Relaxed structures from a DFT study of SbMe3 adsorbed on bare Cu(111)

They can include metastable forms and reference structures, such as a clean host or a free molecule. Learned potentials proposed many of the starting structures, and made any amorphous part.

A slab (C3Cu64H9Sb), relaxed in r2SCAN+rVV10 with the first 32 atoms held:
77
Lattice="10.07 0 0 -5.035 8.7209 0 0 0 27" pbc="T T F"
Cu 0 1.454 5
Cu 2.518 1.454 5
Cu 5.035 1.454 5
Cu 7.553 1.454 5
Cu -1.259 3.634 5
Cu 1.259 3.634 5
Cu 3.776 3.634 5
Cu 6.294 3.634 5
Cu -2.518 5.814 5
Cu 0 5.814 5
Cu 2.518 5.814 5
Cu 5.035 5.814 5
Cu -3.776 7.994 5
Cu -1.259 7.994 5
Cu 1.259 7.994 5
Cu 3.776 7.994 5
Cu 1.259 0.727 7.056
Cu 3.776 0.727 7.056
Cu 6.294 0.727 7.056
Cu 8.811 0.727 7.056
Cu 0 2.907 7.056
Cu 2.518 2.907 7.056
Cu 5.035 2.907 7.056
Cu 7.553 2.907 7.056
Cu -1.259 5.087 7.056
Cu 1.259 5.087 7.056
Cu 3.776 5.087 7.056
Cu 6.294 5.087 7.056
Cu -2.518 7.267 7.056
Cu 0 7.267 7.056
Cu 2.518 7.267 7.056
Cu 5.035 7.267 7.056
Cu 2.478 0.026 9.105
Cu 5 0.02 9.101
Cu 7.516 0.02 9.101
Cu 10.037 0.028 9.108
Cu 1.224 2.2 9.072
Cu 3.734 2.202 9.107
Cu 6.259 2.202 9.098
Cu 8.784 2.199 9.106
Cu -0.029 4.375 9.107
Cu 2.477 4.375 9.107
Cu 5.001 4.383 9.095
Cu 7.515 4.382 9.097
Cu -1.295 6.56 9.098
Cu 1.224 6.562 9.101
Cu 3.741 6.561 9.099
Cu 6.256 6.559 9.095
Cu -0.048 1.479 11.147
Cu 2.474 1.473 11.143
Cu 4.997 1.477 11.132
Cu 7.505 1.479 11.138
Cu -1.319 3.667 11.127
Cu 1.222 3.663 11.148
Cu 3.745 3.67 11.124
Cu 6.248 3.66 11.136
Cu -2.562 5.839 11.136
Cu -0.046 5.845 11.134
Cu 2.474 5.843 11.139
Cu 4.991 5.84 11.139
Cu -3.82 8.003 11.125
Cu -1.301 8.017 11.137
Cu 1.214 8.02 11.141
Cu 3.727 8.016 11.134
Sb 1.173 2.226 13.46
H 3.502 1.077 14.227
H 3.697 2.842 14.207
H -0.62 4.09 14.24
H -4.569 8.449 14.208
H 9.101 0.774 14.258
H 1.005 4.806 14.261
C 0.085 0.7 14.521
C 3.044 2.024 14.508
C 0.416 3.932 14.535
H 0.231 0.848 15.591
H 2.848 2.057 15.58
H 0.489 3.733 15.605

A slab (C3Cu64H9Sb), relaxed in r2SCAN+rVV10 with the first 32 atoms held:
77
Lattice="10.07 0 0 -5.035 8.7209 0 0 0 27" pbc="T T F"
Cu 0 1.454 5
Cu 2.518 1.454 5
Cu 5.035 1.454 5
Cu 7.553 1.454 5
Cu -1.259 3.634 5
Cu 1.259 3.634 5
Cu 3.776 3.634 5
Cu 6.294 3.634 5
Cu -2.518 5.814 5
Cu 0 5.814 5
Cu 2.518 5.814 5
Cu 5.035 5.814 5
Cu -3.776 7.994 5
Cu -1.259 7.994 5
Cu 1.259 7.994 5
Cu 3.776 7.994 5
Cu 1.259 0.727 7.056
Cu 3.776 0.727 7.056
Cu 6.294 0.727 7.056
Cu 8.811 0.727 7.056
Cu 0 2.907 7.056
Cu 2.518 2.907 7.056
Cu 5.035 2.907 7.056
Cu 7.553 2.907 7.056
Cu -1.259 5.087 7.056
Cu 1.259 5.087 7.056
Cu 3.776 5.087 7.056
Cu 6.294 5.087 7.056
Cu -2.518 7.267 7.056
Cu 0 7.267 7.056
Cu 2.518 7.267 7.056
Cu 5.035 7.267 7.056
Cu 2.478 0.02 9.098
Cu 4.997 0.019 9.097
Cu 7.52 0.022 9.099
Cu 10.035 0.019 9.097
Cu 1.222 2.212 9.111
Cu 3.739 2.197 9.099
Cu 6.258 2.201 9.105
Cu 8.776 2.198 9.101
Cu -0.032 4.38 9.093
Cu 2.481 4.383 9.09
Cu 5 4.383 9.1
Cu 7.516 4.384 9.097
Cu -1.288 6.557 9.108
Cu 1.224 6.559 9.094
Cu 3.729 6.557 9.111
Cu 6.258 6.565 9.098
Cu -0.047 1.475 11.133
Cu 2.473 1.477 11.138
Cu 4.99 1.478 11.139
Cu 7.507 1.48 11.141
Cu 3.746 3.648 11.121
Cu -1.318 3.653 11.121
Cu 6.249 3.66 11.139
Cu -2.565 5.84 11.138
Cu -0.05 5.839 11.148
Cu 4.993 5.841 11.133
Cu -3.822 8.02 11.139
Cu -1.307 8.023 11.132
Cu 1.216 8.036 11.12
Cu 3.733 8.023 11.139
Cu 1.216 3.656 11.151
Cu 2.473 5.846 11.151
Sb 1.284 5.065 13.468
H -0.918 3.696 14.219
H 3.572 3.856 14.235
H -0.464 6.98 14.238
H 1.179 7.658 14.215
H 0.485 2.604 14.254
H 3.807 5.617 14.267
C 0.122 3.594 14.526
C 3.133 4.806 14.538
C 0.574 6.804 14.518
H 0.229 3.766 15.598
H 2.927 4.813 15.609
H 0.663 6.627 15.591

A slab (C3Cu64H9Sb), relaxed in r2SCAN+rVV10 with the first 32 atoms held:
77
Lattice="10.07 0 0 -5.035 8.7209 0 0 0 27" pbc="T T F"
Cu 0 1.454 5
Cu 2.518 1.454 5
Cu 5.035 1.454 5
Cu 7.553 1.454 5
Cu -1.259 3.634 5
Cu 1.259 3.634 5
Cu 3.776 3.634 5
Cu 6.294 3.634 5
Cu -2.518 5.814 5
Cu 0 5.814 5
Cu 2.518 5.814 5
Cu 5.035 5.814 5
Cu -3.776 7.994 5
Cu -1.259 7.994 5
Cu 1.259 7.994 5
Cu 3.776 7.994 5
Cu 1.259 0.727 7.056
Cu 3.776 0.727 7.056
Cu 6.294 0.727 7.056
Cu 8.811 0.727 7.056
Cu 0 2.907 7.056
Cu 2.518 2.907 7.056
Cu 5.035 2.907 7.056
Cu 7.553 2.907 7.056
Cu -1.259 5.087 7.056
Cu 1.259 5.087 7.056
Cu 3.776 5.087 7.056
Cu 6.294 5.087 7.056
Cu -2.518 7.267 7.056
Cu 0 7.267 7.056
Cu 2.518 7.267 7.056
Cu 5.035 7.267 7.056
Cu 2.483 0.022 9.098
Cu 4.998 0.021 9.097
Cu 7.515 0.02 9.098
Cu 10.034 0.018 9.1
Cu 1.222 2.201 9.103
Cu 3.74 2.2 9.098
Cu 6.256 2.2 9.099
Cu 8.775 2.201 9.101
Cu -0.036 4.382 9.101
Cu 2.484 4.383 9.1
Cu 4.997 4.388 9.101
Cu 7.514 4.383 9.1
Cu -1.295 6.563 9.098
Cu 1.222 6.563 9.098
Cu 3.747 6.558 9.101
Cu 6.25 6.559 9.102
Cu -0.046 1.484 11.14
Cu 2.472 1.48 11.143
Cu 4.989 1.477 11.134
Cu 7.506 1.479 11.139
Cu 3.72 3.647 11.125
Cu 6.258 3.647 11.124
Cu -1.301 3.658 11.137
Cu 1.209 3.658 11.14
Cu -2.548 5.839 11.127
Cu -0.047 5.841 11.139
Cu 2.455 5.836 11.124
Cu -3.816 8.037 11.122
Cu -1.302 8.022 11.134
Cu 1.211 8.022 11.131
Cu 3.726 8.037 11.127
Cu 4.99 5.839 11.156
Sb 4.923 5.857 13.628
H 4.596 3.278 14.349
H 2.319 5.731 14.323
H 2.845 7.426 14.336
H -3.972 8.175 14.345
H 6.327 3.672 14.356
H -2.761 6.878 14.361
C 3.111 6.412 14.633
C 5.337 4.018 14.652
C -3.775 7.148 14.653
H 5.295 4.184 15.729
H 3.263 6.356 15.712
H -3.907 7.04 15.73

A slab (C3Cu64H9Sb), relaxed in rev-vdW-DF2 with the first 32 atoms held:
77
Lattice="10.204 0 0 -5.102 8.8369 0 0 0 27.3591" pbc="T T F"
Cu 0 1.473 5.066
Cu 2.551 1.473 5.066
Cu 5.102 1.473 5.066
Cu 7.653 1.473 5.066
Cu -1.276 3.682 5.066
Cu 1.276 3.682 5.066
Cu 3.826 3.682 5.066
Cu 6.378 3.682 5.066
Cu -2.551 5.891 5.066
Cu 0 5.891 5.066
Cu 2.551 5.891 5.066
Cu 5.102 5.891 5.066
Cu -3.826 8.1 5.066
Cu -1.276 8.1 5.066
Cu 1.276 8.1 5.066
Cu 3.826 8.1 5.066
Cu 1.276 0.737 7.15
Cu 3.826 0.737 7.15
Cu 6.378 0.737 7.15
Cu 8.928 0.737 7.15
Cu 0 2.946 7.15
Cu 2.551 2.946 7.15
Cu 5.102 2.946 7.15
Cu 7.653 2.946 7.15
Cu -1.276 5.155 7.15
Cu 1.276 5.155 7.15
Cu 3.826 5.155 7.15
Cu 6.378 5.155 7.15
Cu -2.551 7.364 7.15
Cu 0 7.364 7.15
Cu 2.552 7.364 7.15
Cu 5.102 7.364 7.15
Cu 2.515 0.022 9.221
Cu 5.069 0.018 9.221
Cu 7.618 0.018 9.22
Cu 10.172 0.029 9.227
Cu 1.243 2.228 9.196
Cu 3.789 2.23 9.222
Cu 6.345 2.229 9.217
Cu 8.903 2.226 9.223
Cu -0.027 4.431 9.223
Cu 2.51 4.432 9.227
Cu 5.07 4.441 9.212
Cu 7.617 4.44 9.213
Cu -1.309 6.647 9.217
Cu 1.244 6.649 9.22
Cu 3.792 6.647 9.217
Cu 6.341 6.644 9.212
Cu -0.043 1.496 11.298
Cu 2.521 1.486 11.282
Cu 5.067 1.495 11.284
Cu 7.61 1.495 11.286
Cu -1.336 3.715 11.265
Cu 1.24 3.709 11.299
Cu 3.799 3.713 11.268
Cu 6.335 3.706 11.283
Cu -2.592 5.916 11.282
Cu -0.04 5.919 11.282
Cu 2.511 5.917 11.289
Cu 5.061 5.916 11.286
Cu -3.865 8.11 11.269
Cu -1.313 8.121 11.289
Cu 1.235 8.124 11.291
Cu 3.783 8.121 11.284
Sb 0.989 2.375 13.668
H 3.583 2.106 14.448
H -1.368 3.49 14.444
H 3.151 3.846 14.424
H -3.88 8.606 14.414
H 9.699 0.245 14.473
H -0.079 4.734 14.502
C 0.517 0.545 14.735
C 2.822 2.845 14.729
C -0.337 3.7 14.758
H 0.606 0.736 15.813
H 2.622 2.809 15.808
H -0.213 3.52 15.834

A slab (C3Cu64H9Sb), relaxed in vdW-DF2 with the first 32 atoms held:
77
Lattice="10.6168 0 0 -5.3084 9.1944 0 0 0 28.4661" pbc="T T F"
Cu 0 1.533 5.271
Cu 2.655 1.533 5.271
Cu 5.308 1.533 5.271
Cu 7.963 1.533 5.271
Cu -1.327 3.831 5.271
Cu 1.327 3.831 5.271
Cu 3.981 3.831 5.271
Cu 6.636 3.831 5.271
Cu -2.655 6.13 5.271
Cu 0 6.13 5.271
Cu 2.655 6.13 5.271
Cu 5.308 6.13 5.271
Cu -3.981 8.428 5.271
Cu -1.327 8.428 5.271
Cu 1.327 8.428 5.271
Cu 3.981 8.428 5.271
Cu 1.327 0.766 7.439
Cu 3.981 0.766 7.439
Cu 6.636 0.766 7.439
Cu 9.289 0.766 7.439
Cu 0 3.065 7.439
Cu 2.655 3.065 7.439
Cu 5.308 3.065 7.439
Cu 7.963 3.065 7.439
Cu -1.327 5.363 7.439
Cu 1.327 5.363 7.439
Cu 3.981 5.363 7.439
Cu 6.636 5.363 7.439
Cu -2.655 7.662 7.439
Cu 0 7.662 7.439
Cu 2.655 7.662 7.439
Cu 5.308 7.662 7.439
Cu 2.629 0.015 9.581
Cu 5.283 0.015 9.588
Cu 7.938 0.014 9.582
Cu 10.589 0.032 9.609
Cu 1.286 2.307 9.609
Cu 3.957 2.317 9.58
Cu 6.607 2.317 9.579
Cu 9.279 2.305 9.607
Cu -0.025 4.612 9.582
Cu 2.633 4.614 9.58
Cu 5.281 4.613 9.586
Cu 7.933 4.612 9.58
Cu -1.353 6.911 9.589
Cu 1.301 6.911 9.59
Cu 3.956 6.906 9.58
Cu 6.608 6.907 9.579
Cu 2.658 1.544 11.717
Cu 7.904 1.54 11.712
Cu 3.958 3.848 11.746
Cu 6.606 3.848 11.741
Cu -1.363 3.877 11.716
Cu 1.312 3.875 11.714
Cu 5.282 6.141 11.746
Cu -3.989 8.418 11.714
Cu -1.348 8.44 11.749
Cu 3.936 8.42 11.717
Cu -0.024 1.546 11.829
Cu 5.281 1.55 11.751
Cu -2.682 6.144 11.751
Cu 2.629 6.145 11.753
Cu -0.028 6.152 11.752
Cu 1.294 8.441 11.751
Sb -0.049 1.563 14.487
H 7.928 1.777 15.255
H 2.484 2.299 15.291
H -1.955 3.398 15.265
H 1.446 3.744 15.267
H 4.62 8.196 15.286
H -4.226 8.373 15.287
C 8.8 2.357 15.553
C 1.51 2.7 15.568
C 5.45 8.84 15.573
H 8.966 2.275 16.627
H 1.344 2.599 16.64
H -5.187 9.035 16.645

The free adsorbate (C3H9Sb), relaxed in rev-vdW-DF2:
13
C3H9Sb
Sb -0.404 0.329 -1.098
C -1.698 -0.586 0.399
H -1.115 -0.795 1.305
H -2.114 -1.522 0.005
H -2.523 0.096 0.641
C 0.461 1.755 0.305
H -0.275 2.533 0.542
H 1.344 2.226 -0.145
H 0.752 1.231 1.225
C 1.191 -1.132 -0.828
H 1.383 -1.267 0.244
H 0.894 -2.09 -1.272
H 2.104 -0.778 -1.323

The free adsorbate (C3H9Sb), relaxed in vdW-DF2:
13
C3H9Sb
Sb -0.41 0.334 -1.116
C -1.73 -0.6 0.413
H -1.154 -0.808 1.313
H -2.142 -1.527 0.016
H -2.547 0.082 0.647
C 0.472 1.789 0.317
H -0.263 2.559 0.547
H 1.347 2.254 -0.135
H 0.761 1.27 1.231
C 1.218 -1.157 -0.839
H 1.411 -1.291 0.225
H 0.917 -2.105 -1.282
H 2.119 -0.8 -1.336
